Relaxed point defects in TiSnO3 (R-3)

Each is one defect in a periodic cell, named by the atoms that it adds and removes. Nearby atoms may have rearranged, and its site needn't be the most stable one. Unless it was free, the lattice is the bulk crystal's, which may come from another functional.

F in place of one O atom (FO35Sn12Ti12, charge +1), loosely relaxed in r2SCAN+rVV10:
60
Lattice="5.0615 -8.7667 0 -2.5307 -7.3056 6.8472 -7.5922 -1.4611 -6.8472" pbc="T T T"
O -4.172 -10.134 -4.481
O -1.635 -8.869 -4.489
O -4.339 -7.302 -4.479
O -6.679 -5.736 -4.501
O -4.149 -4.481 -4.483
O -6.874 -2.921 -4.489
Ti -2.55 -10.229 -3.411
Ti -5.062 -8.763 -3.42
Ti -0.05 -8.735 -3.39
Ti -5.066 -5.838 -3.395
Ti -7.583 -4.385 -3.422
Ti -2.521 -4.388 -3.412
O -0.892 -10.131 -2.354
O 1.648 -8.876 -2.396
O -8.491 -5.76 -2.351
O -3.248 -2.901 -2.375
O -3.268 -11.696 -2.349
O -5.981 -10.116 -2.325
O -3.434 -8.859 -2.336
O -5.802 -7.304 -2.346
O -0.73 -7.309 -2.346
O -3.428 -5.728 -2.333
O -5.96 -4.471 -2.34
O -0.886 -4.486 -2.338
Sn -5.057 -11.664 -1.2
Sn 0.021 -11.675 -1.217
Sn -7.603 -7.312 -1.204
Sn -2.547 -7.292 -1.205
Sn 2.525 -7.313 -1.247
Sn 0.07 -3.065 -1.149
Sn -5.074 -14.62 1.226
Sn -7.641 -10.308 1.194
Sn -2.527 -10.237 1.196
Sn 2.534 -10.23 1.218
Sn 0.075 -5.852 1.207
Sn -5.064 -5.846 1.208
O 0.907 -13.056 2.35
O -1.619 -11.796 2.33
O -6.717 -8.693 2.287
O -4.151 -7.433 2.34
O -1.771 -5.83 2.311
O -1.803 -14.61 2.354
O -4.164 -13.055 2.355
O 3.432 -11.793 2.357
O -4.287 -10.213 2.377
O 0.738 -10.221 2.367
O -1.651 -8.705 2.374
O 0.888 -7.415 2.365
Ti -5.187 -8.772 3.296
Ti -2.469 -7.222 3.293
Ti -2.52 -13.137 3.393
Ti 0.007 -11.696 3.39
Ti 2.525 -13.099 3.469
Ti -0.006 -8.774 3.463
O 1.796 -14.642 4.444
O -0.905 -13.041 4.489
O 1.632 -11.786 4.512
O -0.737 -10.252 4.509
F -3.411 -8.688 4.543
O -0.938 -7.403 4.485

F in place of one O atom (FO35Sn12Ti12, charge -1), loosely relaxed in r2SCAN+rVV10:
60
Lattice="5.0615 -8.7667 0 -2.5307 -7.3056 6.8472 -7.5922 -1.4611 -6.8472" pbc="T T T"
O -4.176 -10.136 -4.488
O -1.661 -8.844 -4.487
O -4.345 -7.309 -4.502
O -6.681 -5.741 -4.501
O -4.168 -4.466 -4.488
O -6.874 -2.932 -4.52
Ti -2.536 -10.226 -3.48
Ti -5.061 -8.759 -3.358
Ti 0.011 -8.776 -3.417
Ti -5.056 -5.839 -3.447
Ti -7.586 -4.372 -3.363
Ti -2.495 -4.394 -3.424
O -0.884 -10.144 -2.377
O 1.655 -8.85 -2.372
O -3.421 -5.739 -2.353
O -3.244 -2.896 -2.367
O -3.264 -11.683 -2.327
O -5.972 -10.133 -2.325
O -3.438 -8.86 -2.325
O -5.802 -7.296 -2.326
O -0.724 -7.301 -2.349
O -8.485 -5.767 -2.35
O -5.958 -4.467 -2.329
O -0.887 -4.472 -2.333
Sn -5.047 -11.654 -1.169
Sn 0.028 -11.67 -1.225
Sn -7.598 -7.296 -1.178
Sn -2.518 -7.29 -1.225
Sn 2.531 -7.301 -1.226
Sn 0.082 -3.072 -1.135
Sn -7.646 -10.318 1.148
Sn -5.088 -14.627 1.194
Sn -2.525 -10.253 1.2
Sn 2.519 -10.235 1.238
Sn -5.058 -5.855 1.197
Sn 0.07 -5.849 1.22
O -1.78 -14.619 2.338
O -4.164 -13.064 2.311
O 0.898 -13.075 2.335
O -1.636 -11.799 2.331
O -6.72 -8.705 2.251
O -4.155 -7.434 2.322
O -1.779 -5.829 2.298
O 3.423 -11.78 2.377
O -4.29 -10.223 2.356
O 0.732 -10.226 2.363
O -1.658 -8.718 2.375
O 0.878 -7.402 2.383
Ti -5.175 -8.768 3.303
Ti -2.461 -7.212 3.312
Ti -2.539 -13.163 3.391
Ti 0.011 -11.706 3.412
Ti 2.495 -13.086 3.465
Ti -0.031 -8.757 3.457
O 1.775 -14.638 4.455
O -0.891 -13.049 4.508
O -0.766 -10.249 4.508
F -3.4 -8.689 4.549
O -0.938 -7.39 4.526
O 1.625 -11.769 4.556

F in place of one O atom (FO35Sn12Ti12, atomic moments summing to 0.9 μB), loosely relaxed in r2SCAN+rVV10:
60
Lattice="5.0615 -8.7667 0 -2.5307 -7.3056 6.8472 -7.5922 -1.4611 -6.8472" pbc="T T T"
O -4.181 -10.146 -4.484
O -1.673 -8.852 -4.49
O -4.342 -7.309 -4.486
O -6.682 -5.755 -4.501
O -4.173 -4.486 -4.497
O -6.875 -2.933 -4.511
Ti -2.527 -10.214 -3.458
Ti -5.063 -8.77 -3.391
Ti 0.044 -8.814 -3.417
Ti -5.051 -5.842 -3.422
Ti -7.583 -4.377 -3.407
Ti -2.518 -4.365 -3.424
O -3.279 -11.707 -2.359
O -0.888 -10.159 -2.364
O -8.498 -5.758 -2.362
O -3.424 -5.739 -2.351
O -3.266 -2.906 -2.361
O -5.986 -10.125 -2.327
O -3.445 -8.864 -2.336
O 1.676 -8.827 -2.32
O -5.814 -7.315 -2.347
O -0.73 -7.314 -2.35
O -5.969 -4.477 -2.343
O -0.896 -4.492 -2.343
Sn -5.053 -11.671 -1.203
Sn 0.005 -11.68 -1.212
Sn -7.618 -7.313 -1.216
Sn -2.512 -7.297 -1.222
Sn 2.546 -7.288 -1.207
Sn 0.064 -3.078 -1.156
Sn -5.079 -14.621 1.21
Sn -7.638 -10.308 1.156
Sn -2.55 -10.258 1.213
Sn 2.521 -10.232 1.223
Sn 0.076 -5.857 1.203
Sn -5.065 -5.848 1.199
O -6.735 -8.723 2.215
O -1.777 -14.618 2.343
O -4.165 -13.057 2.342
O 0.898 -13.057 2.344
O -1.639 -11.808 2.341
O 3.423 -11.799 2.34
O -4.158 -7.423 2.325
O -1.778 -5.831 2.306
O -4.303 -10.227 2.369
O 0.727 -10.22 2.367
O -1.661 -8.71 2.371
O 0.878 -7.421 2.359
Ti -5.203 -8.744 3.337
Ti -2.49 -7.215 3.284
Ti -2.548 -13.2 3.409
Ti 2.512 -13.092 3.447
Ti -0.033 -11.714 3.4
Ti -0.016 -8.773 3.442
O 1.791 -14.64 4.449
O -0.899 -13.044 4.507
O 1.626 -11.78 4.498
O -0.753 -10.253 4.507
F -3.398 -8.693 4.529
O -0.943 -7.396 4.475

F in place of one O atom (FO35Sn12Ti12, charge +1), relaxed in HSE06:
60
Lattice="5.0615 -8.7667 0 -2.5307 -7.3056 6.8472 -7.5922 -1.4611 -6.8472" pbc="T T T"
O -4.169 -10.129 -4.469
O -1.637 -8.873 -4.481
O -4.342 -7.302 -4.47
O -6.673 -5.733 -4.487
O -4.149 -4.487 -4.475
O -6.88 -2.923 -4.483
Ti -2.55 -10.231 -3.409
Ti -5.062 -8.759 -3.422
Ti -0.054 -8.734 -3.396
Ti -5.061 -5.839 -3.389
Ti -7.586 -4.383 -3.427
Ti -2.526 -4.385 -3.416
O -3.263 -11.695 -2.357
O -0.896 -10.126 -2.365
O 1.641 -8.882 -2.409
O -5.794 -7.301 -2.351
O -0.725 -7.311 -2.355
O -8.494 -5.753 -2.36
O -5.966 -4.476 -2.354
O -0.888 -4.495 -2.353
O -3.248 -2.899 -2.386
O -5.981 -10.111 -2.335
O -3.437 -8.867 -2.349
O -3.427 -5.723 -2.339
Sn 2.53 -7.313 -1.266
Sn -5.058 -11.665 -1.215
Sn 0.014 -11.676 -1.232
Sn -7.605 -7.313 -1.222
Sn -2.547 -7.298 -1.22
Sn 0.082 -3.082 -1.167
Sn -5.072 -14.616 1.238
Sn -7.636 -10.301 1.211
Sn -2.525 -10.229 1.216
Sn 2.53 -10.231 1.238
Sn 0.086 -5.852 1.221
Sn -5.062 -5.849 1.227
O -1.624 -11.805 2.337
O -6.711 -8.687 2.304
O -1.773 -5.835 2.317
O -1.809 -14.613 2.358
O 0.91 -13.052 2.361
O -4.161 -13.048 2.368
O 3.431 -11.8 2.366
O -4.296 -10.217 2.384
O 0.727 -10.221 2.377
O -1.648 -8.692 2.386
O -4.144 -7.437 2.355
O 0.892 -7.418 2.373
Ti -5.187 -8.773 3.298
Ti -2.467 -7.214 3.292
Ti -2.52 -13.147 3.394
Ti 0.001 -11.699 3.38
Ti 2.526 -13.099 3.475
Ti -0.005 -8.77 3.47
O 1.803 -14.635 4.44
O -0.909 -13.036 4.481
O 1.626 -11.791 4.496
O -0.729 -10.254 4.499
F -3.418 -8.681 4.543
O -0.934 -7.403 4.473

F in place of one O atom (FO35Sn12Ti12, atomic moments summing to 0.9 μB), loosely relaxed in HSE06:
60
Lattice="5.0615 -8.7667 0 -2.5307 -7.3056 6.8472 -7.5922 -1.4611 -6.8472" pbc="T T T"
O -4.177 -10.137 -4.464
O -1.669 -8.868 -4.48
O -4.346 -7.311 -4.471
O -6.677 -5.738 -4.488
O -4.153 -4.495 -4.49
O -6.88 -2.925 -4.502
Ti -2.51 -4.349 -3.459
Ti -2.512 -10.196 -3.437
Ti -5.056 -8.767 -3.412
Ti 0.074 -8.828 -3.424
Ti -5.043 -5.84 -3.391
Ti -7.582 -4.365 -3.433
O -3.261 -11.699 -2.369
O -0.881 -10.156 -2.368
O -5.799 -7.306 -2.354
O -0.741 -7.308 -2.36
O -8.493 -5.746 -2.361
O -3.431 -5.727 -2.357
O -5.967 -4.481 -2.359
O -3.266 -2.906 -2.377
O -5.989 -10.112 -2.33
O -3.447 -8.878 -2.34
O 1.674 -8.812 -2.307
O -0.898 -4.501 -2.348
Sn -5.04 -11.664 -1.222
Sn 0.007 -11.696 -1.223
Sn -7.606 -7.307 -1.229
Sn -2.528 -7.291 -1.241
Sn 2.557 -7.261 -1.212
Sn 0.075 -3.095 -1.169
Sn -5.062 -14.627 1.246
Sn -7.632 -10.318 1.175
Sn -2.534 -10.248 1.229
Sn 2.522 -10.229 1.247
Sn 0.086 -5.85 1.229
Sn -5.057 -5.833 1.218
O -6.738 -8.728 2.224
O -1.628 -11.812 2.349
O -1.777 -5.83 2.319
O -1.778 -14.618 2.361
O -4.154 -13.048 2.359
O 0.91 -13.048 2.367
O 3.427 -11.801 2.361
O -4.299 -10.233 2.37
O 0.722 -10.22 2.381
O -1.654 -8.687 2.385
O -4.153 -7.406 2.36
O 0.89 -7.423 2.372
Ti -2.482 -7.208 3.282
Ti -2.554 -13.216 3.442
Ti -0.037 -11.708 3.372
Ti -5.214 -8.729 3.358
Ti 2.521 -13.085 3.489
Ti -0.012 -8.768 3.47
O 1.815 -14.626 4.454
O -0.908 -13.026 4.5
O 1.626 -11.783 4.501
O -0.739 -10.249 4.499
F -3.399 -8.69 4.54
O -0.934 -7.396 4.47

F in place of one O atom (FO35Sn12Ti12, charge -1), loosely relaxed in HSE06:
60
Lattice="5.0615 -8.7667 0 -2.5307 -7.3056 6.8472 -7.5922 -1.4611 -6.8472" pbc="T T T"
O -4.188 -10.148 -4.463
O -1.682 -8.88 -4.509
O -4.344 -7.317 -4.479
O -6.684 -5.75 -4.491
O -4.16 -4.509 -4.51
O -6.877 -2.933 -4.521
Ti -2.472 -10.185 -3.457
Ti -2.496 -4.32 -3.497
Ti 0.159 -8.876 -3.448
Ti -5.044 -8.778 -3.417
Ti -5.024 -5.837 -3.388
Ti -7.578 -4.36 -3.447
O -3.261 -11.709 -2.376
O -0.879 -10.173 -2.374
O -5.796 -7.313 -2.354
O -8.489 -5.744 -2.356
O -3.432 -5.738 -2.361
O -5.964 -4.485 -2.362
O -0.904 -4.486 -2.354
O -3.283 -2.911 -2.376
O -5.991 -10.112 -2.322
O -3.439 -8.877 -2.346
O -0.748 -7.305 -2.334
O 1.7 -8.761 -2.232
Sn -5.027 -11.661 -1.23
Sn 0.01 -11.701 -1.223
Sn -7.592 -7.302 -1.23
Sn -2.535 -7.292 -1.228
Sn 2.563 -7.226 -1.174
Sn 0.059 -3.082 -1.168
Sn -7.629 -10.34 1.126
Sn -5.062 -14.625 1.232
Sn -2.541 -10.243 1.218
Sn 0.08 -5.855 1.242
Sn -5.067 -5.822 1.216
Sn 2.516 -10.232 1.26
O -6.749 -8.77 2.145
O -1.637 -11.802 2.345
O -4.31 -10.243 2.337
O -1.784 -5.833 2.326
O -1.767 -14.614 2.358
O -4.156 -13.065 2.363
O 0.906 -13.043 2.373
O 3.425 -11.806 2.359
O 0.718 -10.215 2.386
O -1.662 -8.686 2.39
O -4.158 -7.385 2.36
O 0.887 -7.426 2.372
Ti -0.063 -11.702 3.347
Ti -2.509 -7.21 3.275
Ti -5.27 -8.685 3.394
Ti -2.571 -13.254 3.486
Ti 2.516 -13.079 3.516
Ti -0.025 -8.752 3.49
O 1.82 -14.616 4.47
O -0.91 -13.015 4.511
O 1.625 -11.775 4.506
O -0.754 -10.239 4.498
O -0.928 -7.388 4.48
F -3.39 -8.677 4.561

One interstitial H atom (HO36Sn12Ti12, charge +1), loosely relaxed in r2SCAN+rVV10:
61
Lattice="5.0614 -8.7667 0 -2.5307 -7.3056 6.8471 -7.5922 -1.4611 -6.8471" pbc="T T T"
O -4.165 -10.132 -4.511
O -1.629 -8.867 -4.515
O -4.332 -7.304 -4.512
O -6.689 -5.746 -4.526
O -4.155 -4.482 -4.527
O -6.87 -2.924 -4.517
Ti -2.541 -10.222 -3.48
Ti -5.067 -5.835 -3.486
Ti -5.059 -8.757 -3.408
Ti -0.031 -8.745 -3.374
Ti -7.591 -4.379 -3.409
Ti -2.533 -4.388 -3.389
O -3.267 -11.694 -2.374
O -0.891 -10.132 -2.373
O -3.427 -8.858 -2.366
O 1.65 -8.868 -2.4
O -5.795 -7.302 -2.378
O -0.73 -7.303 -2.381
O -8.495 -5.753 -2.368
O -3.429 -5.736 -2.364
O -5.964 -4.478 -2.373
O -0.895 -4.501 -2.382
O -3.281 -2.913 -2.406
O -5.969 -10.12 -2.349
H -1.278 -0.959 -1.427
Sn 2.478 -7.236 -1.265
Sn -5.056 -11.675 -1.222
Sn 0 -11.688 -1.232
Sn -7.582 -7.295 -1.222
Sn -2.541 -7.295 -1.224
Sn 0.114 -3.123 -1.18
Sn -5.07 -14.626 1.18
Sn -7.633 -10.284 1.16
Sn -2.53 -10.214 1.165
Sn 2.539 -10.23 1.212
Sn -5.05 -5.853 1.177
Sn 0.04 -5.86 1.186
O -1.79 -14.615 2.324
O -4.172 -13.055 2.311
O 0.906 -13.061 2.324
O -1.622 -11.789 2.281
O 3.424 -11.794 2.334
O 0.746 -10.213 2.325
O -6.709 -8.684 2.274
O -4.145 -7.432 2.319
O 0.896 -7.417 2.336
O -1.783 -5.838 2.317
O -4.281 -10.211 2.363
O -1.666 -8.704 2.385
Ti -2.534 -13.144 3.3
Ti -5.154 -8.778 3.261
Ti -2.484 -7.236 3.334
Ti 2.522 -13.113 3.423
Ti 0.008 -11.686 3.366
Ti 0.004 -8.755 3.421
O 1.774 -14.634 4.448
O -0.924 -13.007 4.457
O 1.626 -11.788 4.478
O -0.718 -10.248 4.465
O -0.906 -7.384 4.466
O -3.424 -8.688 4.629

One interstitial H atom (HO36Sn12Ti12, charge -1), loosely relaxed in r2SCAN+rVV10:
61
Lattice="5.0614 -8.7667 0 -2.5307 -7.3056 6.8471 -7.5922 -1.4611 -6.8471" pbc="T T T"
H -5.79 -4.793 -6.603
O -4.186 -10.132 -4.512
O -1.663 -8.851 -4.509
O -4.353 -7.294 -4.472
O -4.191 -4.495 -4.479
O -6.898 -2.963 -4.524
O -6.749 -5.79 -4.399
Ti -2.532 -10.24 -3.487
Ti 0.009 -8.784 -3.452
Ti -5.075 -8.771 -3.4
Ti -5.083 -5.839 -3.396
Ti -7.626 -4.389 -3.37
Ti -2.555 -4.361 -3.426
O -3.293 -11.675 -2.352
O -0.92 -10.134 -2.381
O -3.44 -8.872 -2.368
O -3.291 -2.908 -2.357
O -5.989 -10.129 -2.349
O 1.604 -8.831 -2.311
O -5.795 -7.325 -2.315
O -0.764 -7.295 -2.35
O -8.546 -5.718 -2.299
O -3.452 -5.731 -2.332
O -5.988 -4.468 -2.314
O -0.937 -4.486 -2.343
Sn -5.095 -11.666 -1.207
Sn -0.016 -11.651 -1.219
Sn -7.605 -7.296 -1.171
Sn -2.549 -7.309 -1.226
Sn 2.49 -7.275 -1.186
Sn -0.065 -2.93 -1.156
Sn -7.711 -10.487 0.993
Sn -5.103 -14.599 1.215
Sn -2.546 -10.224 1.236
Sn 2.499 -10.239 1.213
Sn -5.08 -5.827 1.22
Sn -0.028 -5.821 1.246
O -4.191 -13.045 2.345
O -1.656 -8.635 2.344
O -4.173 -7.369 2.346
O -1.818 -14.584 2.355
O 0.861 -13.035 2.37
O -1.662 -11.786 2.353
O 3.393 -11.774 2.372
O -4.326 -10.21 2.378
O 0.701 -10.209 2.368
O -6.661 -8.582 2.378
O 0.879 -7.392 2.354
O -1.822 -5.802 2.382
Ti -2.574 -13.155 3.443
Ti 2.494 -13.132 3.43
Ti -5.102 -8.728 3.408
Ti -0.045 -8.742 3.413
Ti -0.05 -11.663 3.452
Ti -2.57 -7.297 3.477
O 1.755 -14.59 4.516
O -0.935 -13.032 4.518
O 1.583 -11.751 4.517
O -0.821 -10.199 4.469
O -3.453 -8.609 4.508
O -0.91 -7.368 4.509

One interstitial H atom (HO36Sn12Ti12, atomic moments summing to 0.8 μB), loosely relaxed in r2SCAN+rVV10:
61
Lattice="5.0614 -8.7667 0 -2.5307 -7.3056 6.8471 -7.5922 -1.4611 -6.8471" pbc="T T T"
O -4.163 -10.126 -4.512
O -1.644 -8.858 -4.511
O -4.335 -7.306 -4.509
O -6.688 -5.742 -4.524
O -4.167 -4.48 -4.526
O -6.874 -2.925 -4.518
Ti -2.537 -10.216 -3.476
Ti -5.068 -5.833 -3.477
Ti -5.066 -8.76 -3.399
Ti -0.003 -8.76 -3.399
Ti -7.6 -4.379 -3.405
Ti -2.523 -4.387 -3.415
O -3.267 -11.686 -2.366
O -5.962 -10.128 -2.351
O -0.885 -10.133 -2.376
O -3.43 -8.859 -2.355
O 1.656 -8.862 -2.387
O -5.796 -7.299 -2.366
O -0.729 -7.298 -2.388
O -8.489 -5.755 -2.364
O -3.424 -5.736 -2.371
O -5.964 -4.476 -2.365
O -0.896 -4.498 -2.385
O -3.278 -2.91 -2.409
H -1.277 -0.954 -1.446
Sn 2.478 -7.234 -1.258
Sn -5.054 -11.669 -1.207
Sn 0.011 -11.685 -1.234
Sn -7.583 -7.285 -1.209
Sn -2.525 -7.29 -1.23
Sn 0.116 -3.125 -1.183
Sn -5.078 -14.631 1.18
Sn -7.642 -10.287 1.158
Sn -2.528 -10.228 1.163
Sn 2.538 -10.229 1.216
Sn -5.048 -5.862 1.163
Sn 0.038 -5.856 1.198
O -1.779 -14.621 2.314
O -4.171 -13.056 2.296
O 0.899 -13.082 2.313
O -1.63 -11.789 2.283
O 3.419 -11.786 2.34
O -4.288 -10.22 2.341
O 0.75 -10.214 2.318
O -6.718 -8.687 2.26
O -4.152 -7.428 2.307
O 0.89 -7.412 2.342
O -1.787 -5.832 2.299
O -1.671 -8.72 2.377
Ti -2.529 -13.153 3.309
Ti -5.146 -8.771 3.265
Ti -2.47 -7.235 3.334
Ti 2.508 -13.116 3.43
Ti 0.029 -11.693 3.366
Ti -0.019 -8.752 3.425
O 1.762 -14.633 4.457
O -0.915 -13.011 4.465
O 1.627 -11.773 4.503
O -0.731 -10.248 4.467
O -0.903 -7.374 4.493
O -3.418 -8.696 4.62

One interstitial H atom (HO36Sn12Ti12, charge +1), loosely relaxed in HSE06:
61
Lattice="5.0614 -8.7667 0 -2.5307 -7.3056 6.8471 -7.5922 -1.4611 -6.8471" pbc="T T T"
O -4.163 -10.127 -4.497
O -1.631 -8.871 -4.507
O -4.34 -7.303 -4.504
O -6.685 -5.743 -4.511
O -4.155 -4.49 -4.515
O -6.877 -2.921 -4.51
Ti -2.542 -10.221 -3.473
Ti -5.067 -5.835 -3.474
Ti -5.058 -8.753 -3.413
Ti -0.031 -8.744 -3.388
Ti -7.59 -4.375 -3.418
Ti -2.534 -4.388 -3.4
O -3.259 -11.691 -2.383
O -5.97 -10.115 -2.361
O -0.894 -10.124 -2.387
O -3.431 -8.859 -2.379
O 1.645 -8.871 -2.415
O -5.787 -7.302 -2.382
O -0.722 -7.306 -2.391
O -8.498 -5.743 -2.378
O -3.429 -5.73 -2.376
O -5.968 -4.478 -2.385
O -0.896 -4.503 -2.397
O -3.275 -2.915 -2.415
H -1.284 -0.967 -1.435
Sn 2.482 -7.237 -1.284
Sn -5.056 -11.674 -1.241
Sn -0.002 -11.683 -1.248
Sn -7.585 -7.292 -1.238
Sn -2.537 -7.292 -1.24
Sn 0.12 -3.131 -1.197
Sn -5.071 -14.627 1.194
Sn -7.629 -10.284 1.178
Sn -2.529 -10.213 1.189
Sn 2.54 -10.229 1.229
Sn -5.047 -5.862 1.196
Sn 0.053 -5.861 1.203
O -1.798 -14.613 2.328
O -4.168 -13.052 2.323
O 0.91 -13.058 2.333
O -1.625 -11.799 2.29
O 3.424 -11.797 2.344
O 0.736 -10.214 2.332
O -6.706 -8.681 2.29
O -4.139 -7.442 2.339
O 0.897 -7.423 2.347
O -1.786 -5.841 2.327
O -4.295 -10.213 2.368
O -1.665 -8.696 2.399
Ti -2.535 -13.15 3.306
Ti -5.16 -8.782 3.267
Ti -2.478 -7.23 3.333
Ti 2.522 -13.108 3.433
Ti 0.004 -11.69 3.353
Ti 0.004 -8.755 3.431
O 1.784 -14.628 4.442
O -0.925 -13.005 4.445
O 1.62 -11.789 4.463
O -0.709 -10.253 4.459
O -0.903 -7.386 4.457
O -3.436 -8.684 4.624

One interstitial H atom (HO36Sn12Ti12, charge -1), loosely relaxed in HSE06:
61
Lattice="5.0614 -8.7667 0 -2.5307 -7.3056 6.8471 -7.5922 -1.4611 -6.8471" pbc="T T T"
H -5.738 -4.951 -6.558
O -4.186 -10.13 -4.502
O -1.666 -8.852 -4.511
O -4.359 -7.296 -4.451
O -4.188 -4.519 -4.461
O -6.925 -2.983 -4.525
O -6.747 -5.799 -4.366
Ti -2.524 -10.248 -3.499
Ti 0.013 -8.774 -3.48
Ti -5.066 -8.773 -3.397
Ti -5.08 -5.845 -3.367
Ti -7.629 -4.391 -3.369
Ti -2.567 -4.349 -3.434
O -3.281 -11.672 -2.356
O -5.99 -10.126 -2.353
O -0.914 -10.134 -2.417
O -3.435 -8.882 -2.38
O -0.763 -7.282 -2.36
O -3.296 -2.892 -2.377
O 1.597 -8.826 -2.321
O -5.782 -7.331 -2.305
O -8.556 -5.71 -2.296
O -3.452 -5.719 -2.324
O -5.992 -4.47 -2.319
O -0.946 -4.472 -2.346
Sn -5.089 -11.668 -1.231
Sn -0.024 -11.642 -1.244
Sn -7.61 -7.3 -1.181
Sn -2.546 -7.313 -1.242
Sn 2.484 -7.27 -1.204
Sn -0.077 -2.907 -1.206
Sn -7.75 -10.608 0.953
Sn -5.109 -14.587 1.236
Sn 2.501 -10.242 1.24
Sn -5.083 -5.817 1.239
Sn -2.548 -10.216 1.25
Sn -0.019 -5.82 1.264
O -1.828 -14.558 2.356
O -4.193 -13.029 2.36
O 0.865 -13.025 2.381
O -1.664 -11.773 2.369
O 3.393 -11.784 2.382
O -4.333 -10.203 2.386
O 0.692 -10.207 2.373
O -1.651 -8.632 2.36
O -6.624 -8.506 2.36
O -4.16 -7.359 2.352
O 0.886 -7.395 2.367
O -1.823 -5.8 2.393
Ti 2.494 -13.133 3.442
Ti -0.05 -11.663 3.445
Ti -5.113 -8.711 3.399
Ti -0.039 -8.738 3.418
Ti -2.582 -13.144 3.456
Ti -2.57 -7.291 3.468
O 1.761 -14.587 4.511
O -0.942 -13.02 4.51
O 1.58 -11.752 4.505
O -0.802 -10.194 4.472
O -3.458 -8.594 4.498
O -0.912 -7.371 4.499

One interstitial H atom (HO36Sn12Ti12, atomic moments summing to 0.9 μB), loosely relaxed in HSE06:
61
Lattice="5.0614 -8.7667 0 -2.5307 -7.3056 6.8471 -7.5922 -1.4611 -6.8471" pbc="T T T"
O -4.171 -10.135 -4.487
O -1.663 -8.868 -4.509
O -4.346 -7.313 -4.502
O -6.688 -5.748 -4.507
O -4.163 -4.501 -4.533
O -6.881 -2.925 -4.525
Ti -2.504 -10.195 -3.469
Ti -2.518 -4.347 -3.482
Ti -5.05 -8.762 -3.421
Ti 0.085 -8.828 -3.448
Ti -5.046 -5.838 -3.442
Ti -7.586 -4.364 -3.443
O -3.26 -11.698 -2.389
O -0.878 -10.153 -2.393
O -5.98 -10.117 -2.354
O -3.438 -8.87 -2.368
O -5.792 -7.307 -2.378
O -0.737 -7.303 -2.403
O -8.498 -5.737 -2.376
O -3.43 -5.73 -2.397
O -5.968 -4.483 -2.386
O -0.905 -4.508 -2.398
O -3.293 -2.918 -2.416
O 1.677 -8.805 -2.318
H -1.259 -0.947 -1.442
Sn -2.518 -7.28 -1.269
Sn -5.045 -11.678 -1.248
Sn -0.001 -11.699 -1.244
Sn -7.592 -7.29 -1.247
Sn 2.508 -7.193 -1.235
Sn 0.105 -3.136 -1.204
Sn -7.634 -10.306 1.141
Sn -5.067 -14.634 1.206
Sn -2.542 -10.235 1.197
Sn 2.538 -10.226 1.241
Sn 0.057 -5.855 1.216
Sn -5.043 -5.843 1.184
O -6.739 -8.723 2.198
O -1.768 -14.621 2.328
O -4.161 -13.051 2.31
O 0.911 -13.053 2.337
O -1.629 -11.807 2.3
O 3.42 -11.8 2.341
O -4.3 -10.234 2.343
O 0.732 -10.211 2.335
O -4.15 -7.408 2.336
O 0.895 -7.427 2.348
O -1.788 -5.834 2.326
O -1.672 -8.695 2.395
Ti -0.031 -11.697 3.323
Ti -5.197 -8.729 3.337
Ti -2.496 -7.23 3.305
Ti -2.566 -13.213 3.379
Ti -0.004 -8.752 3.447
Ti 2.518 -13.1 3.462
O 1.794 -14.622 4.455
O -0.925 -13.002 4.459
O 1.617 -11.784 4.467
O -0.721 -10.25 4.456
O -0.909 -7.38 4.452
O -3.417 -8.684 4.624
